Relaxed structures: amorphous Sb33Ge31S36

A learned potential made each cell by melting and quenching, and DFT then relaxed it at 0 K.

A cell of the glass, with its volume free (Ge30S35Sb32), relaxed in r2SCAN+rVV10:
97
Lattice="13.8283 0 0 0 13.8283 0 0 0 13.8283" pbc="T T T"
S 7.858 9.481 0.175
S 11.495 9.566 0.166
S 10.052 12.397 0.263
S 10.918 5.907 0.638
Ge 7.968 11.683 0.65
Sb 1.306 4.888 0.779
Sb 9.864 0.944 0.896
Ge 8.661 5.996 0.869
S 3.423 0.91 1.11
Sb 3.716 8.996 1.089
Ge 13.463 9.841 1.206
S 5.039 5.286 1.95
Ge 3.098 6.513 1.932
Sb 2.901 12.398 1.934
Sb 13.743 12.464 1.913
Ge 8.25 8.224 2.058
Sb 6.934 1.913 2.255
S 13.681 7.966 2.53
Ge 8.456 4.148 2.576
S 7.189 11.847 2.771
S 10.67 3.549 2.94
Sb 2.946 2.239 3.14
S 6.383 8.343 3.391
S 10.759 10.915 3.409
Ge 11.46 1.231 3.49
Ge 5.907 6.195 3.792
Ge 11.921 7.342 3.783
Ge 9.929 8.846 3.871
Sb 3.182 9.802 3.922
Ge 9.016 12.143 4.021
S 5.246 2.409 4.111
Ge 2.721 7.189 4.273
Ge 2.631 13.622 4.338
S 9.455 0.453 4.415
S 7.744 5.121 4.525
Ge 11.403 5.017 4.712
S 13.738 4.384 4.782
Sb 0.551 10.541 4.912
S 0.587 13.056 5.085
S 4.381 6.116 5.417
Ge 0.842 6.365 5.622
S 12.15 1.701 5.801
S 12.914 7.74 5.889
Sb 6.338 0.591 5.996
S 8.273 11.522 6.02
Sb 9.326 7.816 6.378
Ge 3.945 13.398 6.398
Sb 4.597 10.751 6.728
S 11.827 11.053 6.797
Ge 9.852 4.524 7.084
Sb 13.689 3.588 7.299
Ge 10.009 12.303 7.272
Ge 10.788 0.863 7.369
Sb 6.591 8.017 7.351
Sb 1.913 9.844 7.406
S 1.625 5.497 7.477
S 9.093 2.241 7.636
Sb 3.071 1.761 7.836
Ge 6.474 5.204 7.897
Ge 10.702 9.504 8.036
Sb 5.865 2.318 8.222
S 11.874 4.899 8.217
Sb 0.917 12.233 8.631
S 6.691 13.424 8.601
S 8.566 5.394 9.005
S 12.213 0.945 9.094
Ge 5.213 11.741 9.117
S 9.495 11.133 9.151
Sb 12.604 8.295 9.528
S 5.171 5.295 9.772
Sb 7.632 8.658 9.982
Sb 3.01 8.074 10.083
Ge 3.129 12.663 10.151
Sb 8.465 1.578 10.443
Sb 1.02 6.003 10.644
Sb 3.301 1.443 10.699
S 5.93 10.295 10.726
Sb 13.203 10.903 10.686
Sb 10.9 0.034 10.995
Sb 9.667 4.16 11.035
S 0.873 1.869 11.221
Ge 6.434 6.52 11.217
S 10.866 7.578 11.159
Ge 1.707 9.972 11.502
S 3.037 11.651 12.158
Sb 3.053 4.643 12.27
Sb 4.277 7.232 12.522
Sb 11.442 2.248 12.741
Ge 7.652 4.899 12.685
Ge 7.718 1.04 12.957
Ge 0.408 6.851 13.096
Ge 11.863 7.495 13.176
S 6.565 12.903 13.243
S 13.66 12.912 13.288
Sb 0.315 1.47 13.573
Sb 5.927 2.938 13.553
Ge 1.411 8.982 13.661

A cell of the glass, with its volume free (Ge32S37Sb34), relaxed in r2SCAN+rVV10:
103
Lattice="14.0872 0 0 0 14.0872 0 0 0 14.0872" pbc="T T T"
Ge 13.765 4.61 0.121
S 11.128 7.983 0.242
Ge 13.02 9.23 0.343
S 12.34 11.388 0.319
Sb 5.663 5.838 0.561
S 1.238 5.975 0.95
S 4.13 2.397 1.31
Sb 8.192 9.891 1.333
S 0.992 13.613 1.34
Ge 13.715 1.289 1.601
S 12.085 4.586 1.642
Sb 5.85 11.591 1.634
Sb 11.226 0.328 1.699
S 9.024 5.731 2.044
Ge 11.076 6.566 1.952
S 0.258 9.006 2.106
Sb 7.171 7.345 2.536
Sb 3.904 9.589 2.508
Ge 11.972 11.946 2.523
Sb 5.822 3.649 2.575
S 7.589 1.914 2.794
Sb 2.806 13.969 2.96
S 0.045 2.543 3.385
Ge 14.07 10.812 3.519
Sb 9.89 10.561 3.577
S 11.596 7.651 3.811
Ge 2.396 11.458 3.781
Sb 6.351 13.309 3.954
Sb 0.199 6.031 4.177
Ge 8.988 12.944 4.375
Sb 10.641 1.065 4.54
Sb 2.661 4.627 4.626
Sb 4.638 6.842 4.576
Ge 1.315 1.276 4.829
Ge 8.333 2.543 4.909
S 13.994 13.568 5.397
Sb 10.362 6.31 5.584
S 13.56 9.934 5.582
Sb 7.379 8.739 5.68
Sb 5.853 11.167 5.824
Ge 0.659 8.016 5.879
Sb 5.635 4.604 6.119
Ge 3.184 10.93 6.113
Sb 12.685 4.612 6.157
Sb 3.833 1.193 6.382
S 9.064 12.344 6.651
Sb 3.183 8.305 6.869
Sb 10.512 9.011 6.859
Sb 6.652 0.986 7.14
Ge 10.314 0.149 7.182
Sb 3.087 5.043 7.474
Ge 13.63 13.859 7.548
Ge 3.073 12.938 7.626
Sb 9.722 4.182 8.007
S 11.836 12.685 8.012
Ge 13.948 7.577 8.145
S 13.553 1.906 8.243
Ge 7.211 7.889 8.201
Sb 6.908 12.387 8.179
S 13.598 5.356 8.343
Sb 6.972 5.179 8.515
S 1.063 12.701 8.749
Sb 2.975 2.438 8.798
S 12.166 8.714 8.776
S 9.09 8.866 9.026
Sb 9.395 1.574 9.341
S 4.338 12.344 9.433
Sb 1.839 8.732 9.545
Sb 5.751 2.373 9.697
S 5.675 8.708 9.728
Ge 12.044 1.903 9.978
Ge 5.046 6.495 10.151
Ge 9.963 5.306 10.406
Sb 2.397 6.184 10.629
Ge 10.639 13.027 10.665
Ge 10.334 7.801 10.884
Ge 5.13 14.052 10.855
Ge 13.948 10.533 10.987
Ge 1.015 14.002 11.015
S 12.638 0.136 11.269
S 11.368 10.877 11.26
Ge 11.632 3.858 11.497
S 6.785 12.696 11.505
S 8.119 4.424 11.603
Ge 7.087 9.733 11.603
S 4.481 3.759 11.988
Ge 6.634 6.131 12.129
S 13.16 5.363 12.209
S 1.115 12.053 12.181
S 8.28 7.751 12.254
S 14.052 8.757 12.556
S 3.846 0.194 12.717
S 9.786 13.341 13.016
S 7.133 1.635 13.097
S 10.675 2.554 13.051
Ge 4.894 2.093 13.332
Ge 10.132 11.058 13.25
Sb 3.014 6.765 13.432
S 5.627 9.071 13.356
Ge 7.472 13.413 13.647
S 0.233 2.483 13.85
Ge 8.694 3.533 13.802
Sb 3.23 9.686 13.754

A cell of the glass, with its volume free (Ge30S35Sb32), relaxed in r2SCAN+rVV10:
97
Lattice="13.7138 0 0 0 13.7138 0 0 0 13.7138" pbc="T T T"
S 8.091 6.196 0.057
Ge 6.945 9.418 0.199
Sb 0.42 0.737 0.338
S 5.124 8.223 0.852
Ge 7.37 12.861 1.173
Sb 3.133 4.194 1.287
S 10.715 1.133 1.389
Sb 6.012 5.956 1.364
S 5.113 2.717 1.492
S 8.505 3.623 1.813
S 12.142 4.396 1.79
Sb 9.772 11.719 1.894
Sb 8.86 9.036 2.075
Sb 3.329 0.389 2.222
Ge 12.685 2.217 2.207
Ge 8.781 1.513 2.833
S 1.944 9.061 2.838
Sb 13.339 9.952 3.018
S 5.082 10.885 3.042
S 12.184 7.742 3.118
Ge 13.703 5.747 3.242
Sb 1.992 2.698 3.428
Ge 10.312 4.775 3.426
Sb 5.833 13.215 3.447
S 7.055 6.114 3.634
Ge 3.004 10.728 3.845
S 1.891 12.629 3.778
S 3.373 6.134 4.359
S 11.963 13.199 4.409
S 9.956 2.62 4.542
Ge 12.034 1.722 4.637
Sb 5.322 7.624 4.554
Sb 9.601 12.547 4.705
Sb 6.084 2.963 5.008
Ge 3.601 4.023 5.147
S 12.506 4.951 5.093
Ge 11.639 7.118 5.584
S 8.929 9.141 5.746
Ge 12.791 10.148 5.743
S 3.552 10.011 5.985
Ge 4.546 12.622 6.085
S 13.532 8.165 6.528
Ge 10.407 10.769 6.537
S 9.186 4.849 6.568
S 5.043 1.442 6.736
S 1.167 1.608 6.657
Ge 6.99 4.675 6.845
S 0.34 11.729 6.803
Ge 6.117 6.93 7.006
S 6.585 11.968 7.014
Ge 12.692 1.894 7.071
Sb 1.703 4.05 7.061
S 8.545 1.389 7.308
Ge 2.162 10.748 7.637
Ge 6.715 0.305 7.827
Sb 8.036 8.549 7.983
S 11.857 0.066 8.092
S 4.226 6.605 8.211
S 3.267 12.707 8.25
Sb 9.968 6.405 8.284
S 12.288 3.658 8.462
S 6.574 3.78 8.869
Sb 2.911 2.758 9.265
Sb 1.014 7.03 9.256
Sb 9.911 0.908 9.37
Ge 4.635 4.733 9.469
Ge 1.55 9.57 9.7
Sb 10.821 10.515 9.727
S 9.086 12.388 9.781
Sb 5.227 9.739 9.868
S 6.088 0.406 9.957
Ge 4.67 12.346 10.139
Sb 0.862 13.546 10.237
Ge 13.45 11.114 10.36
Sb 8.998 4.756 10.45
Sb 12.244 7.61 10.509
Ge 12.766 3.431 10.744
Ge 1.442 3.921 11.142
Sb 7.698 9.145 11.329
Ge 2.072 6.297 11.621
Ge 7.281 6.495 11.654
Sb 12.347 0.927 11.808
Sb 3.132 9.615 11.821
Sb 11.334 5.342 12.016
Sb 4.742 5.457 12.005
S 3.986 1.646 12.163
Sb 2.938 12.582 12.197
Sb 10.78 11.214 12.644
Ge 5.928 2.714 13.007
Ge 13.091 8.308 12.975
Ge 2.133 2.603 13.092
Sb 13.616 10.916 13.078
S 7.668 0.875 13.381
Sb 10.374 8.429 13.365
S 6.188 11.519 13.493
Ge 9.445 2.59 13.645
S 0.998 6.813 13.589

A cell of the glass, with its volume free (Ge32S37Sb34), relaxed in r2SCAN+rVV10:
103
Lattice="13.9317 0 0 0 13.9317 0 0 0 13.9317" pbc="T T T"
Sb 5.452 5.285 0.378
Sb 8.482 11.574 0.389
S 0.583 3.165 0.581
S 6.552 0.582 0.743
Ge 3.462 12.103 0.818
Ge 12.38 2.25 0.891
Sb 4.392 8.663 0.961
Sb 9.835 9.087 1.007
S 2.267 10.27 1.03
Sb 8.517 1.986 1.111
S 1.965 13.765 1.208
Ge 11.222 4.57 1.339
S 6.65 7.097 1.426
Sb 12.636 9.633 1.458
Ge 6.266 10.521 1.652
Ge 12.889 13.586 1.665
S 13.038 5.757 2.04
Sb 4.968 1.493 2.42
S 4.89 12.16 2.554
S 6.189 3.621 2.676
S 10.88 13.05 2.911
S 2.363 4.751 3.048
S 9.775 4.474 3.078
Sb 8.776 6.795 3.152
Ge 12.675 7.632 3.279
S 7.315 9.734 3.511
Ge 0.718 3.199 3.604
Ge 3.746 8.021 3.687
Sb 12.619 11.361 3.8
Ge 11.141 1.32 3.967
Ge 8.085 13.763 4.023
Sb 1.892 9.807 4.465
Ge 0.93 13.759 4.571
S 5.997 0.877 4.69
S 10.872 7.384 4.677
S 2.288 1.77 4.838
Ge 7.072 3.082 4.832
Ge 3.232 5.805 4.827
Ge 5.591 9.138 4.902
S 7.779 5.977 5.322
Ge 0.193 7.969 5.277
S 12.857 0.749 5.503
S 13.501 4.366 5.545
Sb 10.591 9.769 5.514
S 8.238 12.034 5.609
S 9.376 1.193 5.66
Sb 4.97 4.241 6.211
Ge 1.161 5.894 6.242
Sb 5.021 11.371 6.289
Ge 6.862 7.743 6.423
S 1.171 12.646 6.766
Sb 10.282 4.424 6.936
Ge 13.574 2.464 7.045
Sb 12.916 9.489 7.149
Sb 2.478 10.446 7.227
Ge 9.138 13.354 7.181
Sb 2.772 2.75 7.267
Ge 4.053 0.217 7.493
S 11.063 12.42 7.786
Sb 8.589 9.073 7.956
S 11.507 2.638 8.134
S 8.179 3.936 8.12
Sb 5.274 6.399 8.113
Ge 6.544 10.777 8.389
S 10.55 6.335 8.548
S 5.998 1.059 8.614
Ge 0.763 6.227 8.653
Ge 12.5 7.453 8.828
Ge 7.269 13.113 8.866
Sb 0.852 13.893 8.926
Sb 2.819 7.887 9.322
S 3.106 13.309 9.569
Sb 8.869 2.45 9.988
Sb 3.49 3.785 10.029
Sb 7.448 7.308 10.05
Sb 0.56 4.03 10.156
S 13.432 11.975 10.171
Ge 10.998 12.786 10.161
Ge 6.226 9.697 10.622
S 10.094 10.647 10.719
Sb 10.958 4.124 11.13
S 7.612 13.224 11.061
Ge 3.509 6.167 11.318
Sb 4.938 1.596 11.365
S 6.933 3.367 11.406
Sb 12.522 8.222 11.427
Sb 1.809 9.289 11.701
Ge 8.081 11.076 11.682
S 0.867 0.913 11.852
S 5.539 6.653 12.146
Sb 11.686 1.608 12.331
Sb 9.777 7.808 12.337
Sb 13.5 5.658 12.38
Ge 4.403 9.913 12.355
Sb 0.517 12.341 12.47
S 4.419 12.229 12.754
S 9.461 0.837 13.063
Ge 9.846 5.301 13.243
Sb 1.953 6.922 13.365
S 3.838 2.633 13.539
Ge 7.71 4.056 13.53
S 12.262 12.454 13.583
Ge 1.907 1.587 13.691

A cell of the glass, with its volume free (Ge30S35Sb32), relaxed in r2SCAN+rVV10:
97
Lattice="13.704 0 0 0 13.704 0 0 0 13.704" pbc="T T T"
Sb 0.394 2.453 0.018
Sb 12.655 6.695 0.282
S 11.014 0.893 0.544
Sb 3.119 3.545 0.51
S 7.471 8.593 0.636
Ge 5.209 9.021 0.589
Ge 11.232 12.388 1.08
Sb 4.685 1.232 1.215
S 8.842 12.085 1.187
Sb 6.998 4.249 1.519
Sb 3.241 7.331 1.532
Sb 11.245 8.854 1.524
S 0.385 0.612 1.745
Sb 9.254 6.055 1.688
S 5.124 11.024 1.691
Sb 2.567 13.083 2.054
Sb 9.582 1.696 2.36
S 12.979 3.79 2.451
Ge 10.755 4.093 2.823
Sb 2.127 9.322 3.308
Sb 7.848 11.011 3.283
Sb 4.883 5.861 3.42
S 2.728 3.749 3.454
S 12.45 8.544 3.609
Ge 11.581 12.446 3.615
Ge 4.33 2.159 3.732
Ge 4.605 10.155 3.72
Ge 13.515 1.891 3.804
Ge 8.643 7.172 4.023
S 6.894 13.176 3.994
S 11.201 0.944 4.214
S 13.702 12.106 4.343
Sb 6.223 8.117 4.693
Sb 2.818 0.289 4.798
Ge 10.552 8.592 4.808
S 7.971 3.281 4.861
S 0.708 6.086 4.944
S 11.037 4.574 5.008
Sb 9.909 11.169 5.265
Sb 5.043 12.236 5.389
Ge 1.297 3.938 5.519
Ge 5.826 3.06 5.565
Ge 8.946 5.213 5.572
Sb 2.211 7.797 5.801
Sb 4.944 5.522 6.384
Ge 13.666 11.398 6.525
Ge 8.137 0.56 6.678
Ge 11.677 7.792 6.806
Ge 7.057 10.278 6.859
S 2.267 11.354 6.9
S 5.872 1.305 6.986
Ge 0.103 8.981 6.955
S 2.966 4.143 7.345
S 12.88 4.067 7.689
S 11.773 0.832 7.844
S 5.081 9.769 8.03
S 7.948 12.221 8.041
Ge 8.461 8.344 8.126
Sb 11.548 12.088 8.056
Sb 8.845 5.567 8.221
Ge 11.583 5.825 8.263
S 10.62 9.062 8.404
Sb 3.824 12.398 8.555
S 8.464 1.961 8.81
Sb 2.263 6.169 8.775
S 2.655 0.959 9.063
Ge 0.016 9.049 9.446
Ge 10.469 1.354 9.612
Sb 5.012 6.136 9.597
Ge 13.442 3.221 9.754
Ge 0.467 0.744 9.92
Ge 5.562 8.698 9.968
S 2.226 8.928 10.036
Ge 7.607 13.576 10.101
Ge 12.671 6.885 10.231
S 7.788 8.732 10.282
Ge 2.274 11.17 10.354
Sb 13.311 11.656 10.382
Sb 5.999 2.883 10.629
S 11.411 2.997 10.801
S 9.888 13.282 10.8
Sb 0.856 5.217 11.126
Ge 3.566 0.854 11.4
Sb 7.211 5.337 11.601
S 3.647 3.214 11.667
Sb 10.656 7.094 11.945
Sb 10.722 9.984 11.878
Ge 5.042 10.037 12.05
S 1.293 0.606 12.202
S 6.779 11.527 12.21
S 7.257 1.637 12.357
S 3.213 11.301 12.419
S 0.61 8.221 13.045
Sb 8.853 3.367 13.13
Ge 8.405 10.386 13.308
S 5.704 5.626 13.568
Sb 13.068 10.392 13.654

A cell of the glass, with its volume free (Ge32S37Sb34), relaxed in r2SCAN+rVV10:
103
Lattice="14.0779 0 0 0 14.0779 0 0 0 14.0779" pbc="T T T"
S 14.027 5.772 0.049
Ge 3.063 4.651 0.193
Sb 3.284 9.725 0.294
S 11.946 0.668 0.442
S 4.853 6.226 0.531
Sb 12.008 4.353 0.72
Sb 1.169 13.744 0.896
Ge 9.399 8.186 1.031
Sb 8.433 12.597 1.227
Sb 3.778 12.418 1.326
Ge 7.846 1.067 1.674
Sb 7.299 4.512 1.891
Sb 1.908 2.259 2.11
Sb 9.707 2.887 2.233
Ge 10.511 6.251 2.204
S 2.268 5.702 2.727
Ge 4.272 6.732 2.66
Sb 7.418 8.723 2.747
S 3.776 9.02 2.682
Ge 1.298 9.303 2.652
Ge 13.608 3.459 2.776
Sb 5.661 2.156 2.857
Sb 12.284 10.83 2.92
S 12.306 7.3 3.088
Ge 0.166 12.688 3.158
Ge 10.005 12.064 3.285
S 12.411 1.863 3.895
S 1.612 11.146 4.039
Ge 1.188 7.144 4.115
Ge 8.309 6.457 4.172
Ge 8.542 10.488 4.447
S 3.639 13.945 4.506
Sb 13.135 5.533 4.601
Ge 2.045 1.415 4.655
Ge 9.229 3.893 4.667
Ge 13.815 0.386 4.928
Sb 5.711 5.9 4.943
S 10.099 13.711 4.854
S 6.834 11.898 4.989
Sb 7.252 2.009 5.219
S 2.753 7.03 5.744
S 3.224 3.054 5.783
Sb 12.388 10.486 5.835
Ge 11.989 13.124 6.102
Sb 10.067 7.068 6.254
Ge 7.701 13.529 6.311
Ge 9.837 9.717 6.433
Ge 3.508 12.476 6.352
Sb 10.447 2.643 6.842
Sb 6.135 8.009 6.829
Sb 1.847 4.874 6.895
Sb 5.929 3.508 7.226
Sb 1.486 9.212 7.214
S 5.509 13.376 7.54
S 1.786 13.565 7.564
Ge 13.655 1.988 7.677
S 12.275 3.925 7.734
S 0.017 7.292 7.805
Ge 8.141 6.549 8.004
Ge 11.145 0.263 8.07
Ge 5.104 1.279 8.487
Sb 8.468 3.871 8.588
Sb 3.919 7.881 8.723
Ge 2.666 1.083 8.787
S 3.354 5.492 8.767
S 0.128 10.711 8.804
S 1.363 2.924 8.933
Sb 8.764 13.507 8.866
Sb 9.451 10.592 9.005
S 12.734 0.79 9.499
Sb 6.583 10.551 9.647
Ge 13.883 7.408 10.008
S 3.486 11.17 10.107
Sb 8.882 7.747 10.239
S 13.366 5.282 10.531
S 12.122 8.668 10.459
S 5.897 0.964 10.604
Ge 1.387 10.392 10.553
Ge 7.977 2.188 10.838
S 2.405 0.705 11.023
Sb 6.092 7.98 11.011
Ge 4.404 2.969 11.225
S 1.541 8.227 11.186
S 6.672 4.199 11.537
Ge 2.957 12.724 11.636
S 10.207 13.884 11.587
S 2.691 5.198 11.98
Sb 10.01 5.832 12.181
Ge 0.555 4.693 12.28
Sb 7.138 11.662 12.27
S 1.072 11.72 12.359
S 0.247 2.498 12.541
Sb 11.851 2.221 12.613
Sb 11.92 7.908 12.801
Sb 9.812 9.892 13.033
S 4.588 13.111 13.126
S 7.785 1.433 13.477
S 4.425 2.594 13.587
Ge 6.583 3.347 13.647
Sb 6.126 9.358 13.63
S 8.26 6.659 13.74
S 11.672 11.332 13.745
Ge 10.475 13.25 13.651
